Relaxed structures: Fm-3m LiI(100) on Pbcn Rh2S3(100)

2 cells of LiI(100) on 1 of Rh2S3(100), with [010] along [010]; the film is strained by +2.9% and +0.3% in the plane and −0.8% along its normal. The learned potential PET-MAD placed the film on the substrate, for up to three pairs of terminations. DFT then relaxed up to 6 Å on each side of the interface, with the rest of the substrate held and the rest of the film rigid, and the same atoms of each slab alone.

The interface (14 I, 14 Li, 24 Rh and 36 S atoms), relaxed in r2SCAN+rVV10:
88
Lattice="5.9894 0 0 0 6.1446 0 0 0 57.6" pbc="T T F"
S 3.631 0.635 6.901
S 2.353 3.712 6.899
Rh 4.384 2.778 7.419
Rh 1.596 5.851 7.42
S 0.33 1.489 8.137
S 5.654 4.557 8.136
Rh 4.485 0.188 9.103
Rh 1.502 3.262 9.106
S 3.618 2.393 9.528
S 2.368 5.468 9.528
S 0.655 2.417 11.132
S 5.334 5.49 11.133
Rh 1.482 0.196 11.513
Rh 4.507 3.269 11.515
S 3.283 1.536 12.424
S 2.706 4.608 12.424
Rh 1.489 2.872 13.33
Rh 4.5 5.944 13.33
S 0.654 0.655 13.711
S 5.335 3.727 13.711
S 3.648 0.655 15.379
S 2.341 3.727 15.379
Rh 4.484 2.872 15.761
Rh 1.505 5.944 15.761
S 0.288 1.536 16.667
S 5.701 4.608 16.667
Rh 4.484 0.201 17.572
Rh 1.505 3.273 17.572
S 3.648 2.418 17.954
S 2.341 5.49 17.954
S 0.654 2.418 19.622
S 5.335 5.49 19.622
Rh 1.489 0.201 20.004
Rh 4.5 3.273 20.004
S 3.283 1.536 20.91
S 2.706 4.608 20.91
Rh 1.489 2.872 21.815
Rh 4.5 5.944 21.815
S 0.654 0.655 22.197
S 5.335 3.727 22.197
S 3.648 0.655 23.865
S 2.341 3.727 23.865
Rh 4.484 2.872 24.247
Rh 1.505 5.944 24.247
S 0.288 1.536 25.152
S 5.701 4.608 25.152
Rh 4.476 0.202 26.058
Rh 1.514 3.275 26.058
S 3.643 2.411 26.437
S 2.347 5.484 26.437
S 0.659 2.402 28.086
S 5.332 5.476 28.087
Rh 1.505 0.181 28.468
Rh 4.486 3.254 28.468
S 3.304 1.498 29.434
S 2.688 4.57 29.434
Rh 1.425 2.796 30.235
Rh 4.567 5.869 30.236
S 0.674 0.624 30.643
S 5.319 3.696 30.643
Li 4.572 3.039 32.896
Li 1.424 6.111 32.896
I 4.275 0.18 33.022
I 1.72 3.252 33.021
Li 4.461 0.043 36.016
I 1.459 0.096 35.959
Li 1.535 3.1 36.015
I 4.537 3.169 35.958
Li 1.501 0.09 38.918
I 4.496 0.09 38.918
I 1.501 3.162 38.918
Li 4.496 3.162 38.918
I 1.501 0.09 41.879
Li 4.496 0.09 41.879
Li 1.501 3.162 41.879
I 4.496 3.162 41.879
Li 1.501 0.09 44.839
I 4.496 0.09 44.839
I 1.501 3.162 44.839
Li 4.496 3.162 44.839
I 1.504 0.09 47.732
I 4.498 3.162 47.732
Li 4.509 0.105 47.854
Li 1.514 3.177 47.854
Li 1.503 0.099 50.514
Li 4.498 3.171 50.514
I 4.498 0.09 50.762
I 1.503 3.163 50.762

The strained slab of Fm-3m LiI(100) alone (14 I and 14 Li atoms), relaxed in r2SCAN+rVV10:
28
Lattice="5.9894 0 0 0 6.1446 0 0 0 32" pbc="T T F"
I 4.498 0.099 7.118
I 1.504 3.171 7.118
Li 1.502 0.103 7.364
Li 4.497 3.175 7.364
Li 4.498 0.103 10.027
Li 1.503 3.175 10.027
I 1.504 0.1 10.147
I 4.498 3.172 10.147
Li 1.502 0.099 13.039
I 4.496 0.099 13.039
I 1.502 3.171 13.039
Li 4.496 3.171 13.039
I 1.502 0.099 15.999
Li 4.496 0.099 15.999
Li 1.502 3.171 15.999
I 4.496 3.171 15.999
Li 1.502 0.099 18.96
I 4.496 0.099 18.96
I 1.502 3.171 18.96
Li 4.496 3.171 18.96
I 1.504 0.098 21.852
I 4.498 3.171 21.852
Li 4.509 0.114 21.974
Li 1.515 3.186 21.974
Li 1.503 0.108 24.635
Li 4.498 3.18 24.635
I 4.498 0.099 24.882
I 1.504 3.171 24.882
